Relaxed structures: Pm-3m TiTc(110) on Im-3m Mo(110)

3 cells of TiTc(110) on 6 of Mo(110), with [1-1-1] along [1-1-1]; the film is strained by +2.0% and +2.0% in the plane and −2.1% along its normal. The learned potential PET-MAD placed the film on the substrate, for up to three pairs of terminations. DFT then relaxed up to 6 Å on each side of the interface, with the rest of the substrate held and the rest of the film rigid, and the same atoms of each slab alone.

The interface (36 Mo, 18 Tc and 18 Ti atoms), relaxed in r2SCAN+rVV10:
72
Lattice="-5.4539 0 0 0 -7.713 0 0 0 38.4" pbc="T T F"
Mo -4.546 -6.425 7.271
Mo -1.819 -6.425 7.271
Mo -2.728 -3.854 7.271
Mo -0.001 -3.854 7.271
Mo -3.637 -1.283 7.271
Mo -0.91 -1.283 7.271
Mo -3.636 -5.142 9.391
Mo -0.909 -5.142 9.391
Mo -4.545 -2.571 9.391
Mo -1.818 -2.571 9.391
Mo -2.727 0 9.391
Mo 0 0 9.391
Mo -4.545 -6.428 11.617
Mo -1.818 -6.428 11.617
Mo -2.727 -3.857 11.617
Mo 0 -3.857 11.617
Mo -3.636 -1.286 11.617
Mo -0.909 -1.286 11.617
Mo -0.002 -7.712 13.845
Mo -3.633 -5.144 13.839
Mo -0.913 -5.141 13.839
Mo -4.544 -2.573 13.843
Mo -1.819 -2.569 13.834
Mo -2.726 -0.002 13.833
Mo -5.453 -3.86 16.05
Mo -4.546 -6.425 16.051
Mo -1.81 -6.428 16.067
Mo -2.734 -3.858 16.067
Mo -3.64 -1.287 16.066
Mo -0.907 -1.285 16.065
Mo -2.813 -7.71 18.264
Mo -3.636 -5.141 18.258
Mo -0.908 -5.143 18.255
Mo -4.479 -2.572 18.296
Mo -1.733 -2.577 18.264
Mo -0.07 -0.001 18.308
Tc -3.065 -3.846 20.45
Tc -1.421 -6.439 20.462
Tc -4.973 -1.286 20.514
Ti -4.142 -6.446 20.624
Ti -0.346 -3.844 20.616
Ti -2.245 -1.282 20.649
Tc -3.152 -7.71 22.672
Ti -0.426 -7.709 22.715
Tc -4.972 -5.142 22.666
Ti -2.244 -5.141 22.7
Ti -4.067 -2.577 22.714
Tc -1.34 -2.576 22.669
Ti -4.063 -6.427 24.827
Tc -1.338 -6.426 24.808
Tc -3.153 -3.857 24.808
Ti -0.429 -3.857 24.827
Tc -4.973 -1.286 24.814
Ti -2.246 -1.286 24.829
Tc -4.972 -5.143 26.95
Ti -2.247 -5.142 26.945
Ti -4.065 -2.571 26.945
Tc -1.336 -2.572 26.95
Tc -3.154 -0.001 26.95
Ti -0.429 0 26.945
Ti -4.061 -6.429 29.074
Tc -1.332 -6.429 29.083
Tc -3.15 -3.858 29.083
Ti -0.425 -3.858 29.074
Tc -4.968 -1.287 29.083
Ti -2.243 -1.287 29.074
Ti -2.239 -5.149 31.101
Ti -4.057 -2.578 31.101
Ti -0.421 -0.007 31.101
Tc -4.964 -5.144 31.162
Tc -1.328 -2.573 31.162
Tc -3.146 -0.002 31.162

The strained slab of Pm-3m TiTc(110) alone (18 Tc and 18 Ti atoms), relaxed in r2SCAN+rVV10:
36
Lattice="-5.4539 0 0 0 -7.713 0 0 0 24" pbc="T T F"
Tc -1.338 -6.428 6.679
Tc -3.156 -3.857 6.68
Tc -4.975 -1.286 6.68
Ti -4.067 -6.431 6.766
Ti -0.428 -3.859 6.766
Ti -2.247 -1.288 6.766
Tc -4.975 -5.144 8.784
Ti -2.248 -5.143 8.796
Ti -4.066 -2.572 8.797
Tc -1.34 -2.573 8.784
Tc -3.157 -0.002 8.784
Ti -0.43 -0.002 8.797
Tc -1.34 -6.429 10.924
Tc -3.159 -3.858 10.924
Tc -4.976 -1.287 10.924
Ti -4.067 -6.428 10.952
Ti -0.431 -3.858 10.952
Ti -2.249 -1.287 10.953
Tc -4.977 -5.143 13.065
Ti -2.251 -5.142 13.06
Ti -4.069 -2.571 13.06
Tc -1.341 -2.572 13.065
Tc -3.159 -0.001 13.065
Ti -0.433 0 13.06
Ti -4.065 -6.429 15.189
Tc -1.337 -6.429 15.198
Tc -3.155 -3.858 15.198
Ti -0.429 -3.858 15.189
Tc -4.973 -1.287 15.198
Ti -2.247 -1.287 15.189
Ti -2.244 -5.149 17.216
Ti -4.062 -2.578 17.216
Ti -0.426 -0.007 17.216
Tc -4.969 -5.144 17.277
Tc -1.333 -2.573 17.277
Tc -3.151 -0.002 17.277
